Relaxed point defects in ScCdHf2N2 (P63/mmc)

Each is one defect in a periodic cell, named by the atoms that it adds and removes. Nearby atoms may have rearranged, and its site needn't be the most stable one. Unless it was free, the lattice is the bulk crystal's, which may come from another functional.

One N vacancy (Cd18Hf36N35Sc18), relaxed in r2SCAN:
107
Lattice="-9.7194 0 0 4.8597 -8.4173 0 0 0 19.7849" pbc="T T T"
Sc -3.239 -5.611 0.002
Sc 0 -5.612 0.001
Sc 3.239 -5.611 0.002
Sc -4.86 -2.806 -0.002
Sc -1.62 -2.805 0.001
Sc 1.62 -2.805 0.001
Sc -6.48 0 -0.002
Sc -3.239 0 -0.002
Sc 0 -0.001 0.002
N -3.239 -7.483 1.349
N 0 -7.481 1.347
N 3.239 -7.483 1.349
N -4.86 -4.675 1.349
N -1.619 -4.676 1.349
N 1.619 -4.676 1.349
N -6.481 -1.871 1.347
N -3.239 -1.871 1.347
N 0 -1.871 1.349
Hf -4.86 -6.547 2.478
Hf -1.62 -6.546 2.483
Hf 1.62 -6.546 2.483
Hf -6.48 -3.741 2.483
Hf -3.239 -3.741 2.483
Hf 0 -3.741 2.481
Hf -8.1 -0.936 2.483
Hf -4.86 -0.935 2.472
Hf -1.619 -0.936 2.483
Cd -4.86 -8.412 4.943
Cd -6.475 -5.614 4.943
Cd -3.244 -5.614 4.943
Cd 0 -5.611 4.945
Cd -4.86 -2.794 4.936
Cd -1.62 -2.806 4.945
Cd 1.62 -2.806 4.945
Cd -6.469 -0.006 4.936
Cd -3.25 -0.006 4.936
Hf -1.614 -6.559 7.395
Hf 1.614 -6.559 7.395
Hf -4.86 -6.547 7.416
Hf -6.472 -3.73 7.395
Hf -3.248 -3.73 7.395
Hf 0 -3.741 7.418
Hf -8.086 -0.934 7.395
Hf -4.86 -0.935 7.414
Hf -1.634 -0.934 7.395
N 0 -7.479 8.546
N -1.62 -4.676 8.545
N 1.62 -4.676 8.545
N -6.483 -1.872 8.546
N -3.237 -1.872 8.546
N 0 -1.87 8.545
N -3.244 -7.48 8.552
N 3.244 -7.48 8.552
N -4.86 -4.681 8.552
Sc -3.197 -5.587 9.85
Sc 3.197 -5.587 9.85
Sc 0 -0.049 9.85
Sc -1.63 -8.411 9.89
Sc 1.63 -8.411 9.89
Sc 0 -5.617 9.89
Sc -8.095 -2.803 9.89
Sc -4.86 -2.817 9.89
Sc -1.625 -2.803 9.89
N -1.616 -6.544 11.245
N 1.616 -6.544 11.245
N -6.484 -3.739 11.245
N -3.236 -3.739 11.245
N 0 -3.741 11.24
N -8.1 -0.94 11.245
N -4.86 -0.935 11.237
N -1.62 -0.94 11.245
Hf -3.217 -7.495 12.411
Hf 0 -7.487 12.376
Hf 3.217 -7.495 12.411
Hf -1.637 -4.686 12.359
Hf 1.637 -4.686 12.359
Hf -4.86 -4.65 12.411
Hf -6.475 -1.868 12.376
Hf -3.244 -1.868 12.376
Hf 0 -1.851 12.359
Cd 0 -5.617 14.831
Cd -8.095 -2.803 14.831
Cd -4.86 -2.797 14.844
Cd -1.625 -2.803 14.831
Cd -6.472 -0.004 14.844
Cd -3.247 -0.004 14.844
Cd -3.224 -5.603 14.852
Cd 3.224 -5.603 14.852
Cd 0 -0.018 14.852
Hf -3.239 -7.482 17.308
Hf 0 -7.482 17.304
Hf 3.239 -7.482 17.308
Hf -4.86 -4.676 17.308
Hf -1.62 -4.676 17.308
Hf 1.62 -4.676 17.308
Hf -6.479 -1.87 17.304
Hf -3.24 -1.87 17.304
Hf 0 -1.871 17.308
N -4.86 -6.547 18.438
N -1.619 -6.546 18.442
N 1.619 -6.546 18.442
N -6.48 -3.741 18.442
N -3.239 -3.741 18.442
N 0 -3.741 18.441
N -8.1 -0.936 18.442
N -4.86 -0.935 18.439
N -1.62 -0.936 18.442
